Relaxed surfaces of Fe7Pt (Im-3m)

Miller indices refer to the conventional cell with roughly a = 5.8 Å. A slab's termination, or an adsorbate's site, needn't be the most stable one. Unless it was free, the lattice is the bulk crystal's, which may come from another functional.

A (110) slab with C added as an adsorbate (1 C, 63 Fe and 9 Pt atoms, net moment 181.7 μB), relaxed in r2SCAN with the first 36 atoms held:
73
Lattice="-6.7285 4.7578 0 -1.6821 -9.5156 0 0 0 24.5209" pbc="T T F"
Fe -2.523 -7.137 5.826
Fe -5.887 -4.758 5.826
Fe -0.841 -4.758 5.826
Fe -4.205 -2.379 5.826
Fe -2.523 0 5.826
Fe -5.887 2.379 5.826
Pt -6.729 -2.379 5.869
Pt -1.682 -2.379 5.869
Pt -3.364 2.379 5.869
Fe -3.364 -4.758 5.952
Fe -5.046 0 5.952
Fe 0 0 5.952
Fe -4.211 -5.955 7.908
Fe -1.7 -5.935 7.907
Fe -7.564 -3.56 7.908
Fe -5.029 -3.581 7.907
Fe -2.518 -3.56 7.908
Fe -5.893 -1.197 7.908
Fe -3.382 -1.177 7.907
Fe -0.847 -1.197 7.908
Fe -6.711 1.177 7.907
Fe -4.2 1.197 7.908
Fe -1.664 1.177 7.907
Fe -5.064 3.581 7.907
Fe -2.523 -7.137 9.98
Fe -5.887 -4.758 9.98
Pt -3.364 -4.758 9.98
Fe -0.841 -4.758 9.98
Fe -6.729 -2.379 9.98
Fe -4.205 -2.379 9.98
Fe -1.682 -2.379 9.98
Pt -5.046 0 9.98
Fe -2.523 0 9.98
Pt 0 0 9.98
Fe -5.887 2.379 9.98
Fe -3.364 2.379 9.98
Fe -3.363 -8.323 12.031
Fe -6.726 -5.945 12.031
Fe -4.204 -5.946 12.045
Fe -1.685 -5.945 12.039
Fe -7.566 -3.563 12.043
Fe -5.043 -3.57 12.039
Fe -2.524 -3.57 12.045
Fe -5.892 -1.195 12.043
Fe -3.365 -1.193 12.031
Fe -0.849 -1.2 12.032
Fe -6.731 1.188 12.031
Fe -4.198 1.2 12.032
Pt -5.041 -7.129 14.12
Fe -2.525 -7.143 14.112
Fe -5.893 -4.761 14.112
Fe -3.364 -4.758 14.111
Pt -6.729 -2.379 14.099
Fe -4.204 -2.373 14.112
Pt -1.687 -2.386 14.12
Fe -7.564 0.003 14.112
Fe -5.034 0.017 14.072
Fe -2.523 0 14.077
Fe -0.012 -0.017 14.072
Fe -5.887 2.379 14.077
Fe -1.587 -6.014 16.111
Fe -5.142 -3.501 16.111
Fe -3.298 -1.178 16.102
Fe -1.748 1.178 16.102
Fe -6.739 1.255 16.102
Fe -5.035 3.502 16.102
Fe -4.127 -5.837 16.177
Fe -7.752 -3.827 16.172
Fe -2.601 -3.679 16.177
Fe -0.806 -1.139 16.165
Fe -5.705 -0.931 16.172
Fe -4.241 1.139 16.165
C -6.729 -2.379 16.606

A (110) slab with C added as an adsorbate (1 C, 63 Fe and 9 Pt atoms, net moment 181.7 μB), relaxed in r2SCAN with the first 36 atoms held:
73
Lattice="-6.7285 4.7578 0 -1.6821 -9.5156 0 0 0 24.5209" pbc="T T F"
Fe -2.523 -7.137 5.826
Fe -5.887 -4.758 5.826
Fe -0.841 -4.758 5.826
Fe -4.205 -2.379 5.826
Fe -2.523 0 5.826
Fe -5.887 2.379 5.826
Pt -6.729 -2.379 5.869
Pt -1.682 -2.379 5.869
Pt -3.364 2.379 5.869
Fe -3.364 -4.758 5.952
Fe -5.046 0 5.952
Fe 0 0 5.952
Fe -4.211 -5.955 7.908
Fe -1.7 -5.935 7.907
Fe -7.564 -3.56 7.908
Fe -5.029 -3.581 7.907
Fe -2.518 -3.56 7.908
Fe -5.893 -1.197 7.908
Fe -3.382 -1.177 7.907
Fe -0.847 -1.197 7.908
Fe -6.711 1.177 7.907
Fe -4.2 1.197 7.908
Fe -1.664 1.177 7.907
Fe -5.064 3.581 7.907
Fe -2.523 -7.137 9.98
Fe -5.887 -4.758 9.98
Pt -3.364 -4.758 9.98
Fe -0.841 -4.758 9.98
Fe -6.729 -2.379 9.98
Fe -4.205 -2.379 9.98
Fe -1.682 -2.379 9.98
Pt -5.046 0 9.98
Fe -2.523 0 9.98
Pt 0 0 9.98
Fe -5.887 2.379 9.98
Fe -3.364 2.379 9.98
Fe -6.718 -5.941 12.013
Fe -4.202 -5.948 12.036
Fe -1.671 -5.935 12.045
Fe -7.565 -3.56 12.037
Fe -5.049 -3.566 12.034
Fe -3.362 -1.191 12.034
Fe -0.846 -1.197 12.037
Fe -6.741 1.177 12.044
Fe -4.209 1.19 12.036
Fe -1.692 1.183 12.014
Fe -2.522 -3.564 12.056
Fe -5.889 -1.194 12.056
Fe -2.535 -7.162 14.04
Fe -5.877 2.405 14.039
Fe -5.88 -4.754 14.088
Fe -3.367 -4.765 14.11
Pt -6.735 -2.39 14.137
Fe -4.206 -2.378 14.094
Pt -1.676 -2.368 14.135
Fe -5.045 0.008 14.109
Fe -2.533 -0.004 14.088
Fe -0.001 0 14.078
Pt -3.364 2.379 14.105
Fe -0.841 -4.758 14.159
Fe -3.375 -8.291 16.074
Fe -1.834 -6.218 16.087
Fe -5.005 -3.499 16.116
Fe -3.409 -1.254 16.113
Fe -6.581 1.459 16.088
Fe -5.038 3.531 16.074
Fe -4.221 -5.883 16.181
Fe -7.593 -3.713 16.177
Fe -2.499 -3.702 16.182
Fe -5.914 -1.05 16.182
Fe -0.821 -1.046 16.177
Fe -4.193 1.128 16.181
C -0.844 -4.758 16.521

A (110) slab with O added as an adsorbate (63 Fe, 1 O and 9 Pt atoms, net moment 183.7 μB), relaxed in r2SCAN with the first 36 atoms held:
73
Lattice="-6.7285 4.7578 0 -1.6821 -9.5156 0 0 0 24.5209" pbc="T T F"
Fe -2.523 -7.137 5.826
Fe -5.887 -4.758 5.826
Fe -0.841 -4.758 5.826
Fe -4.205 -2.379 5.826
Fe -2.523 0 5.826
Fe -5.887 2.379 5.826
Pt -6.729 -2.379 5.869
Pt -1.682 -2.379 5.869
Pt -3.364 2.379 5.869
Fe -3.364 -4.758 5.952
Fe -5.046 0 5.952
Fe 0 0 5.952
Fe -4.211 -5.955 7.908
Fe -1.7 -5.935 7.907
Fe -7.564 -3.56 7.908
Fe -5.029 -3.581 7.907
Fe -2.518 -3.56 7.908
Fe -5.893 -1.197 7.908
Fe -3.382 -1.177 7.907
Fe -0.847 -1.197 7.908
Fe -6.711 1.177 7.907
Fe -4.2 1.197 7.908
Fe -1.664 1.177 7.907
Fe -5.064 3.581 7.907
Fe -2.523 -7.137 9.98
Fe -5.887 -4.758 9.98
Pt -3.364 -4.758 9.98
Fe -0.841 -4.758 9.98
Fe -6.729 -2.379 9.98
Fe -4.205 -2.379 9.98
Fe -1.682 -2.379 9.98
Pt -5.046 0 9.98
Fe -2.523 0 9.98
Pt 0 0 9.98
Fe -5.887 2.379 9.98
Fe -3.364 2.379 9.98
Fe -3.364 -8.324 12.031
Fe -6.72 -5.948 12.028
Fe -4.202 -5.947 12.044
Fe -1.678 -5.95 12.034
Fe -7.57 -3.572 12.042
Fe -5.048 -3.568 12.038
Fe -2.522 -3.571 12.044
Fe -5.885 -1.188 12.042
Fe -3.361 -1.197 12.028
Fe -0.841 -1.193 12.037
Fe -6.731 1.188 12.031
Fe -4.202 1.191 12.037
Fe -2.516 -7.134 14.099
Fe -8.405 -4.753 14.103
Fe -5.889 -4.762 14.092
Fe -3.352 -4.767 14.112
Pt -6.728 -2.379 14.107
Fe -4.202 -2.376 14.092
Pt -1.68 -2.38 14.111
Fe -7.57 -0.008 14.099
Fe -5.049 -0.007 14.103
Fe -2.52 -0.003 14.071
Fe -5.884 2.377 14.071
Pt -3.362 2.378 14.111
Fe -5.032 -3.578 16.055
Fe -3.332 -1.174 16.099
Fe -6.747 1.221 16.053
Fe -1.718 1.196 16.053
Fe -5.051 3.533 16.099
Fe -4.198 -5.874 16.173
Fe -1.721 -5.919 16.207
Fe -7.635 -3.644 16.242
Fe -2.59 -3.6 16.173
Fe -5.837 -1.102 16.242
Fe -0.789 -1.109 16.159
Fe -4.264 1.113 16.159
O -7.129 -2.096 17.234

A (110) slab with O added as an adsorbate (63 Fe, 1 O and 9 Pt atoms, net moment 183.7 μB), relaxed in r2SCAN with the first 36 atoms held:
73
Lattice="-6.7285 4.7578 0 -1.6821 -9.5156 0 0 0 24.5209" pbc="T T F"
Fe -2.523 -7.137 5.826
Fe -5.887 -4.758 5.826
Fe -0.841 -4.758 5.826
Fe -4.205 -2.379 5.826
Fe -2.523 0 5.826
Fe -5.887 2.379 5.826
Pt -6.729 -2.379 5.869
Pt -1.682 -2.379 5.869
Pt -3.364 2.379 5.869
Fe -3.364 -4.758 5.952
Fe -5.046 0 5.952
Fe 0 0 5.952
Fe -4.211 -5.955 7.908
Fe -1.7 -5.935 7.907
Fe -7.564 -3.56 7.908
Fe -5.029 -3.581 7.907
Fe -2.518 -3.56 7.908
Fe -5.893 -1.197 7.908
Fe -3.382 -1.177 7.907
Fe -0.847 -1.197 7.908
Fe -6.711 1.177 7.907
Fe -4.2 1.197 7.908
Fe -1.664 1.177 7.907
Fe -5.064 3.581 7.907
Fe -2.523 -7.137 9.98
Fe -5.887 -4.758 9.98
Pt -3.364 -4.758 9.98
Fe -0.841 -4.758 9.98
Fe -6.729 -2.379 9.98
Fe -4.205 -2.379 9.98
Fe -1.682 -2.379 9.98
Pt -5.046 0 9.98
Fe -2.523 0 9.98
Pt 0 0 9.98
Fe -5.887 2.379 9.98
Fe -3.364 2.379 9.98
Fe -4.215 -5.951 12.041
Fe -1.683 -5.943 12.028
Fe -7.569 -3.558 12.041
Fe -5.051 -3.562 12.024
Fe -2.525 -3.56 12.043
Fe -5.894 -1.188 12.043
Fe -3.365 -1.189 12.036
Fe -0.849 -1.19 12.043
Fe -6.736 1.195 12.034
Fe -4.209 1.195 12.043
Fe -1.689 1.192 12.024
Fe -5.051 3.568 12.028
Fe -1.692 -9.504 14.089
Fe -2.537 -7.127 14.065
Fe -3.378 -4.752 14.089
Fe -5.901 -4.748 14.065
Fe -0.85 -4.742 14.093
Pt -6.734 -2.361 14.126
Fe -4.22 -2.375 14.082
Pt -1.689 -2.374 14.132
Fe -5.057 0.007 14.098
Fe -2.532 0.013 14.082
Fe -5.905 2.383 14.093
Pt -3.383 2.378 14.126
Fe -6.755 -5.911 16.033
Fe -1.726 -5.934 16.033
Fe -3.358 -1.194 16.03
Fe -3.379 -8.267 16.099
Fe -5.107 -3.574 16.099
Fe -4.199 -5.881 16.174
Fe -7.63 -3.596 16.174
Fe -2.642 -3.612 16.177
Fe -5.873 -1.138 16.227
Fe -0.84 -1.063 16.177
Fe -4.249 1.158 16.227
Fe -6.862 1.284 16.206
O -5.599 0.391 17.297

A (110) slab (63 Fe and 9 Pt atoms, net moment 183.6 μB), relaxed in r2SCAN with the first 36 atoms held:
72
Lattice="-6.7285 4.7578 0 -1.6821 -9.5156 0 0 0 24.5209" pbc="T T F"
Fe -2.523 -7.137 5.826
Fe -5.887 -4.758 5.826
Fe -0.841 -4.758 5.826
Fe -4.205 -2.379 5.826
Fe -2.523 0 5.826
Fe -5.887 2.379 5.826
Pt -6.729 -2.379 5.869
Pt -1.682 -2.379 5.869
Pt -3.364 2.379 5.869
Fe -3.364 -4.758 5.952
Fe -5.046 0 5.952
Fe 0 0 5.952
Fe -4.211 -5.955 7.908
Fe -1.7 -5.935 7.907
Fe -7.564 -3.56 7.908
Fe -5.029 -3.581 7.907
Fe -2.518 -3.56 7.908
Fe -5.893 -1.197 7.908
Fe -3.382 -1.177 7.907
Fe -0.847 -1.197 7.908
Fe -6.711 1.177 7.907
Fe -4.2 1.197 7.908
Fe -1.664 1.177 7.907
Fe -5.064 3.581 7.907
Fe -2.523 -7.137 9.98
Fe -5.887 -4.758 9.98
Pt -3.364 -4.758 9.98
Fe -0.841 -4.758 9.98
Fe -6.729 -2.379 9.98
Fe -4.205 -2.379 9.98
Fe -1.682 -2.379 9.98
Pt -5.046 0 9.98
Fe -2.523 0 9.98
Pt 0 0 9.98
Fe -5.887 2.379 9.98
Fe -3.364 2.379 9.98
Fe -4.213 -5.947 12.042
Fe -1.685 -5.945 12.031
Fe -7.572 -3.561 12.042
Fe -5.054 -3.563 12.029
Fe -2.526 -3.561 12.042
Fe -5.895 -1.189 12.042
Fe -3.368 -1.187 12.032
Fe -0.849 -1.189 12.042
Fe -6.736 1.195 12.031
Fe -4.208 1.196 12.042
Fe -1.69 1.195 12.029
Fe -5.05 3.57 12.031
Fe -2.535 -7.129 14.085
Fe -3.375 -4.751 14.094
Fe -5.898 -4.749 14.085
Fe -0.852 -4.749 14.087
Pt -6.739 -2.37 14.123
Fe -4.217 -2.373 14.086
Pt -1.694 -2.371 14.123
Fe -5.057 0.007 14.096
Fe -2.533 0.009 14.086
Fe -0.01 0.008 14.094
Fe -5.9 2.386 14.087
Pt -3.377 2.386 14.123
Fe -3.388 -8.306 16.088
Fe -1.688 -5.943 16.078
Fe -5.074 -3.553 16.088
Fe -3.369 -1.186 16.078
Fe -6.759 1.211 16.093
Fe -5.052 3.573 16.078
Fe -4.169 -5.865 16.175
Fe -7.635 -3.63 16.175
Fe -2.593 -3.632 16.175
Fe -5.849 -1.107 16.179
Fe -0.805 -1.102 16.175
Fe -4.271 1.125 16.179
